Relaxed structures from a DFT study of interstitial H in amorphous In-Ga-Zn oxide (In:Ga:Zn = 4:2:3)

They can include metastable forms and reference structures, such as a clean host or a free molecule. Learned potentials proposed many of the starting structures, and made any amorphous part.

A periodic cell (Ga16HIn32O96Zn24, charge -1), relaxed in HSE06:
169
Lattice="12.9333 0 0 0 12.9333 0 0 0 12.9333" pbc="T T T"
In 5.001 7.661 0.116
Zn 3.538 2.132 0.189
Zn 2.852 4.833 0.281
Zn 9.766 1.249 0.39
O 2.103 0.767 0.512
Ga 11.254 8.195 0.456
O 0.096 8.77 0.646
Zn 8.619 10.645 0.595
O 5.06 0.805 0.721
Ga 6.818 1.43 0.8
O 1.35 5.871 0.793
O 6.898 3.2 1.108
In 11.445 11.556 1.114
O 9.539 12.378 1.245
O 8.877 5.675 1.259
O 6.48 8.343 1.349
O 0.122 2.456 1.437
Zn 5.418 4.383 1.442
Zn 1.733 7.676 1.47
O 3.658 3.542 1.607
O 3.6 8.262 1.677
O 9.779 2.595 1.847
O 11.736 4.908 1.797
In 3.332 10.445 1.752
Ga 11.526 3.069 2.124
Zn 7.518 6.88 2.114
O 10.683 7.707 2.138
Zn 1.089 0.845 2.18
O 7.139 0.6 2.439
Ga 10.36 5.954 2.401
Zn 5.217 12.791 2.405
Zn 0.566 5.355 2.526
O 8.186 10.44 2.45
O 12.576 12.595 2.457
In 8.187 3.879 2.607
O 5.296 10.862 2.708
O 6.566 5.33 2.76
Ga 6.62 9.449 2.836
O 11.243 10.259 2.783
Zn 0.005 9.028 2.923
Ga 8.384 12.266 2.95
O 1.785 9.987 3.011
O 0.846 7.187 3.214
In 3.166 3.312 3.644
O 7.939 8.065 3.636
In 9.787 9.008 3.675
O 1.914 1.627 3.752
Zn 4.04 7.974 3.753
O 11.622 2.679 3.913
O 9.615 5.208 3.908
O 1.365 4.366 3.986
O 3.785 5.999 3.981
O 9.836 12.781 4.011
O 5.147 3.267 4.106
O 4.777 0.323 4.238
In 12 11.755 4.264
Zn 6.27 1.658 4.427
O 8.035 2.742 4.398
O 5.622 9.034 4.431
In 9.906 1.843 4.54
In 5.565 5.174 4.612
Zn 0.424 2.698 4.658
O 7.438 11.921 4.656
O 12.687 9.717 4.829
O 10.843 7.52 4.897
In 5.495 11.257 4.94
In 1.902 6.305 4.955
In 1.801 10.12 5.091
In 2.811 0.414 5.242
O 0.958 12.211 5.207
O 2.874 8.247 5.322
Zn 7.003 7.979 5.432
Ga 10.262 5.891 5.546
O 3.486 11.311 5.53
O 9.453 9.812 5.609
O 6.696 6.152 5.891
Ga 12.096 8.401 5.925
In 9.165 11.825 5.908
O 3.288 2.316 6.01
O 11.25 12.316 6.143
O 0.5 7.216 6.252
O 6.361 1.792 6.434
O 11.52 4.837 6.368
O 0.113 1.987 6.485
O 9.765 2.094 6.606
Zn 7.974 2.884 6.642
O 2.016 4.868 6.688
Ga 4.768 2.543 7.1
O 9.406 6.598 7.1
In 0.112 12.799 7.102
Zn 1.703 2.91 7.181
O 7.252 8.755 7.21
O 5.612 11.367 7.164
O 4.814 4.391 7.344
Zn 2.765 8.283 7.29
O 1.617 9.975 7.264
In 9.42 8.752 7.439
O 2.207 0.214 7.507
In 11.469 3.032 7.512
O 11.516 9.083 7.512
In 0.205 5.735 7.622
In 3.326 11.288 7.648
O 8.351 12.534 7.613
Zn 6.493 0.137 7.682
Zn 6.497 5.521 7.69
Ga 5.949 9.73 8.006
O 7.687 4.069 8.1
Ga 3.281 5.008 8.165
O 4.148 9.338 8.255
Zn 9.575 0.817 8.381
O 2.428 6.739 8.37
O 4.887 1.288 8.499
O 0.177 3.922 8.63
Ga 10.032 5.803 8.672
In 0.14 9.716 8.77
O 2.712 3.056 8.861
O 11.692 6.544 8.877
O 12.741 11.762 8.902
O 10.174 3.989 8.952
O 11.257 1.512 9.082
O 6.014 6.546 9.215
In 2.764 0.929 9.488
O 9.068 9.088 9.463
O 3.37 11.768 9.626
O 8.261 1.651 9.706
Ga 8.132 3.522 9.809
O 6.288 9.598 9.828
In 7.454 7.809 9.992
O 1.695 8.845 9.998
O 3.429 5.293 10.106
O 8.968 6.34 10.067
Ga 2.447 7.069 10.25
O 6.607 12.623 10.219
In 1.452 4.086 10.311
O 9.921 12.235 10.271
In 5.759 1.617 10.357
In 3.552 9.815 10.429
In 11.991 12.927 10.485
O 0.928 1.044 10.594
O 6.351 3.569 10.611
Zn 12.144 7.239 10.562
O 11.982 9.197 10.569
In 10.926 3.013 10.674
In 10.105 10.219 10.849
Ga 8.345 0.062 10.868
In 5.41 5.432 10.866
O 0.921 6.187 10.871
H 1.734 11.547 10.942
Ga 6.374 10.976 11.028
O 3.971 1.095 11.285
O 3.829 7.896 11.327
O 9.128 3.855 11.403
O 12.59 3.823 11.577
O 1.971 11.006 11.71
O 8.045 11.017 11.768
O 6.963 6.813 11.862
O 4.836 10.7 11.939
Zn 0.341 9.918 11.953
O 11.279 1.415 12.05
O 2.286 3.356 12.084
In 8.954 5.802 12.085
O 12.042 11.487 12.102
O 11.124 6.685 12.283
O 8.011 1.02 12.418
In 0.596 2.005 12.428
Zn 12.751 5.473 12.593
In 3.544 12.319 12.611
O 4.68 5.566 12.901
O 10.128 9.539 12.86

A periodic cell (Ga16In32O96Zn24), relaxed in r2SCAN:
168
Lattice="12.9333 0 0 0 12.9333 0 0 0 12.9333" pbc="T T T"
O 10.376 9.727 0.015
In 5.053 7.519 0.142
Zn 3.569 2.102 0.191
Zn 2.827 4.772 0.303
O 2.182 0.655 0.446
Zn 9.803 1.193 0.406
Ga 11.313 8.212 0.47
O 5.036 0.714 0.617
Zn 8.667 10.603 0.618
Ga 6.787 1.383 0.724
O 0.164 8.715 0.679
O 1.308 5.775 0.81
In 11.52 11.486 1.017
O 6.876 3.156 1.051
O 9.571 12.331 1.226
O 8.845 5.627 1.272
Zn 5.402 4.325 1.446
Zn 1.694 7.566 1.43
O 6.483 8.29 1.361
O 0.191 2.441 1.453
In 3.248 10.191 1.55
O 3.648 3.478 1.619
O 3.58 8.095 1.68
O 11.727 4.888 1.76
O 9.798 2.535 1.873
Zn 1.138 0.77 2.129
Ga 11.558 3.034 2.098
O 10.62 7.695 2.102
Zn 7.524 6.859 2.191
O 5.092 10.828 2.314
Zn 5.169 12.765 2.336
O 7.097 0.593 2.398
Ga 10.349 5.934 2.388
O 8.101 10.473 2.439
O 12.559 12.614 2.412
In 8.174 3.846 2.556
Zn 0.544 5.312 2.564
O 6.542 5.295 2.749
Ga 6.515 9.519 2.729
O 11.257 10.249 2.78
Zn 0.051 9.052 2.903
Ga 8.377 12.289 2.897
O 1.797 10.12 2.972
O 0.838 7.182 3.219
O 7.902 8.094 3.645
In 9.774 9.007 3.647
O 1.922 1.583 3.712
In 3.166 3.296 3.665
Zn 4.037 7.96 3.764
O 11.645 2.71 3.905
O 9.609 5.207 3.909
O 1.356 4.347 4.019
O 3.776 6.002 3.99
O 9.804 12.778 3.981
O 5.162 3.232 4.112
O 4.753 0.265 4.179
In 11.986 11.77 4.224
O 5.568 9.194 4.348
Zn 6.279 1.601 4.361
O 8.02 2.733 4.373
In 9.919 1.851 4.486
Zn 0.444 2.634 4.626
In 5.563 5.155 4.629
O 7.377 11.98 4.646
O 12.728 9.738 4.813
O 10.849 7.551 4.89
In 1.886 6.324 4.963
In 5.467 11.295 5.042
In 1.822 10.163 5.098
O 0.946 12.234 5.22
In 2.803 0.408 5.253
O 2.889 8.29 5.332
Zn 6.963 8.084 5.386
Ga 10.256 5.918 5.53
O 9.424 9.838 5.571
O 3.474 11.331 5.65
O 6.611 6.276 5.875
Ga 12.093 8.449 5.924
In 9.14 11.847 5.883
O 3.26 2.34 5.983
O 11.22 12.38 6.102
O 0.511 7.282 6.275
O 6.349 1.801 6.375
O 11.526 4.899 6.383
O 0.124 2.009 6.482
Zn 7.949 2.962 6.513
O 9.753 2.144 6.563
O 2.012 4.95 6.714
Ga 4.768 2.587 7.05
Zn 1.677 3.003 7.132
O 9.358 6.615 7.07
In 0.078 12.828 7.103
O 7.187 8.854 7.162
O 4.795 4.439 7.309
Zn 2.72 8.319 7.3
O 1.58 9.996 7.335
O 5.559 11.428 7.267
In 9.379 8.763 7.387
In 11.467 3.078 7.488
O 11.482 9.129 7.504
O 2.213 0.214 7.565
Zn 6.503 0.189 7.614
O 8.35 12.551 7.626
Zn 6.479 5.596 7.661
In 0.187 5.817 7.67
In 3.255 11.318 7.826
O 7.67 4.126 7.978
Ga 5.894 9.757 8.049
Zn 9.571 0.918 8.235
Ga 3.268 5.067 8.181
O 4.076 9.389 8.336
O 4.886 1.305 8.449
O 2.338 6.838 8.445
O 0.138 3.971 8.644
Ga 9.989 5.843 8.65
O 2.7 3.145 8.801
In 0.093 9.744 8.828
O 10.13 4.011 8.936
O 11.629 6.599 8.912
O 12.677 11.787 8.87
O 11.219 1.509 9.062
O 5.922 6.601 9.177
O 9.029 8.988 9.424
In 2.754 1.082 9.451
O 8.223 1.74 9.606
Ga 8.195 3.668 9.714
O 6.183 9.606 9.876
O 3.239 11.8 9.935
O 8.806 6.2 10.023
In 7.387 7.81 10.02
O 3.369 5.317 10.111
In 5.872 1.682 10.255
In 1.422 4.1 10.332
Ga 2.4 7.116 10.329
O 1.667 8.994 10.274
O 6.709 12.615 10.297
O 9.939 12.197 10.447
O 0.913 1.187 10.52
O 6.414 3.653 10.518
In 12.037 12.904 10.504
Zn 12.11 7.275 10.601
O 11.946 9.227 10.604
In 3.663 9.778 10.597
In 10.94 3.007 10.662
Ga 8.435 0.245 10.757
In 5.365 5.429 10.83
In 10.024 10.128 10.84
O 0.87 6.23 10.914
Ga 6.487 10.964 11.097
O 4.038 1.312 11.177
O 3.881 7.818 11.35
O 9.14 3.812 11.408
O 12.573 3.833 11.602
O 8.07 10.472 11.798
O 6.912 6.779 11.876
Zn 0.636 9.93 11.955
O 4.951 10.812 12.045
O 11.299 1.396 12.059
O 2.279 3.319 12.087
In 8.92 5.759 12.093
O 12.499 11.587 12.134
In 3.499 12.404 12.123
O 11.063 6.714 12.285
O 8.061 0.976 12.408
In 0.597 1.976 12.432
Zn 12.674 5.46 12.633
O 2.447 10.575 12.617
O 4.654 5.458 12.889
